Relaxed structures: P63/mmc InGaO3(0001) on P-3m1 Pr2O2S(0001)

4 cells of InGaO3(0001) on 3 of Pr2O2S(0001), with [2-1-10] along [1-100]; the film is strained by +4.2% and +4.2% in the plane and −3.8% along its normal. The learned potential PET-MAD placed the film on the substrate, for up to three pairs of terminations. DFT then relaxed up to 6 Å on each side of the interface, with the rest of the substrate held and the rest of the film rigid, and the same atoms of each slab alone.

The interface (12 Ga, 12 In, 54 O, 18 Pr and 9 S atoms), relaxed in r2SCAN+rVV10:
105
Lattice="0 6.9228 0 -5.9954 -3.4614 0 0 0 51.84" pbc="T T F"
O -2.003 -1.157 6.58
O -4.002 2.304 6.58
O -0.005 2.304 6.58
Pr -4.003 -2.31 7.166
Pr -2.004 1.151 7.166
Pr -0.006 4.613 7.166
S -4.002 0.001 9.148
S -0.005 0.001 9.148
S -2.003 3.462 9.148
Pr -2.005 -1.156 11.117
Pr -4.003 2.305 11.117
Pr -0.006 2.305 11.117
O -3.997 -2.308 11.768
O -1.998 1.154 11.768
O 0 4.615 11.768
O -1.998 -1.154 13.542
O -3.997 2.308 13.542
O 0 2.308 13.542
Pr -3.997 -2.308 14.165
Pr -1.998 1.154 14.165
Pr 0 4.615 14.165
S -3.997 0 16.087
S 0 0 16.087
S -1.998 3.461 16.087
Pr -1.998 -1.154 18.01
Pr -3.997 2.308 18.01
Pr 0 2.308 18.01
O -3.997 -2.308 18.633
O -1.998 1.154 18.633
O 0 4.615 18.633
O -1.998 -1.154 20.407
O -3.997 2.308 20.407
O 0 2.308 20.407
Pr -3.996 -2.305 21.036
Pr -5.995 1.152 21.034
Pr -1.999 1.154 21.034
S -3.99 0.031 22.956
S -0.035 -0.015 22.967
S -1.968 3.441 22.967
Pr -5.927 -1.144 24.907
Pr -4.029 2.376 24.867
Pr -2.03 5.732 24.905
O -3.987 4.6 25.414
O -5.832 1.107 25.61
O -2.176 1.164 25.602
O -1.259 6.105 27.055
O -0.569 2.599 27.156
Ga -1.476 0.987 27.355
Ga -0.365 4.491 27.559
O -5.075 1.885 28.71
O -1.621 4.21 29.113
O -4.669 -1.062 29.241
O -1.777 0.855 29.156
In -3.786 0.714 30.055
In -0.662 2.484 30.115
In -3.616 4.313 30.141
In -0.699 5.925 30.162
O -2.823 2.512 31.026
O -5.685 -2.8 31.058
O -2.647 -0.93 31.104
O -5.717 0.749 31.127
Ga -5.716 -2.714 32.989
Ga -2.719 -0.983 32.989
Ga -5.716 0.748 32.989
O -3.717 0.747 32.99
Ga -2.719 2.478 32.989
O -0.72 2.478 32.99
O -3.717 4.209 32.99
O -0.72 5.939 32.99
O -5.715 -2.715 34.903
O -2.718 -0.984 34.903
O -5.715 0.747 34.903
O -2.718 2.478 34.903
In -3.716 0.747 35.88
In -0.719 2.477 35.88
In -3.716 4.208 35.88
In -0.719 5.939 35.88
O -4.715 -0.986 36.859
O -1.717 0.745 36.859
O -4.715 2.476 36.859
O -1.717 4.206 36.859
Ga -4.716 -0.984 38.772
O -3.717 0.746 38.773
Ga -1.719 0.746 38.772
Ga -4.716 2.477 38.772
O -0.719 2.476 38.773
O -3.717 4.207 38.773
Ga -1.719 4.208 38.772
O -0.719 5.938 38.773
O -4.676 -0.984 40.655
O -1.754 0.745 40.716
O -4.676 2.478 40.655
O -1.754 4.206 40.716
In -3.76 0.747 41.592
In -3.76 4.208 41.592
In -0.655 2.478 41.704
In -0.655 5.939 41.704
O -5.687 -2.714 42.594
O -5.687 0.747 42.594
O -2.76 -0.983 42.734
O -2.76 2.478 42.734
Ga -3.007 -0.984 44.532
Ga -3.007 2.477 44.532
O -3.058 0.746 45.165
O -3.058 4.207 45.165

The strained slab of P63/mmc InGaO3(0001) alone (12 Ga, 12 In and 36 O atoms), relaxed in r2SCAN+rVV10:
60
Lattice="0 6.9228 0 -5.9954 -3.4614 0 0 0 32" pbc="T T F"
O -1.387 2.478 6.742
O -1.387 5.94 6.742
Ga -1.433 0.748 7.365
Ga -1.433 4.209 7.365
O -1.676 0.748 9.156
O -1.676 4.21 9.155
O -4.744 -0.982 9.287
O -4.745 2.479 9.286
In -3.781 0.749 10.185
In -3.781 4.21 10.185
In -0.674 2.479 10.297
In -0.674 5.941 10.297
O -5.755 -2.713 11.231
O -2.68 -0.982 11.17
O -5.755 0.748 11.231
O -2.679 2.479 11.17
Ga -5.712 -2.713 13.111
Ga -2.714 -0.982 13.111
Ga -5.712 0.749 13.111
O -3.713 0.749 13.111
Ga -2.714 2.48 13.111
O -0.715 2.479 13.111
O -3.713 4.21 13.111
O -0.715 5.941 13.111
O -5.711 -2.713 15.024
O -2.713 -0.983 15.024
O -5.711 0.748 15.024
O -2.713 2.479 15.024
In -3.712 0.748 16.001
In -0.714 2.479 16.001
In -3.712 4.209 16.001
In -0.714 5.94 16.001
O -4.71 -0.985 16.98
O -1.713 0.746 16.98
O -4.71 2.477 16.98
O -1.713 4.208 16.98
Ga -4.712 -0.983 18.893
O -3.712 0.747 18.894
Ga -1.714 0.748 18.893
Ga -4.712 2.478 18.893
O -0.715 2.478 18.894
O -3.712 4.208 18.894
Ga -1.714 4.209 18.893
O -0.715 5.939 18.894
O -4.671 -0.983 20.776
O -1.75 0.746 20.837
O -4.671 2.479 20.776
O -1.75 4.208 20.837
In -3.755 0.748 21.713
In -3.755 4.21 21.713
In -0.65 2.479 21.825
In -0.65 5.941 21.825
O -5.683 -2.713 22.715
O -5.683 0.749 22.715
O -2.755 -0.982 22.855
O -2.755 2.48 22.855
Ga -3.003 -0.983 24.654
Ga -3.003 2.478 24.654
O -3.053 0.747 25.286
O -3.053 4.208 25.286
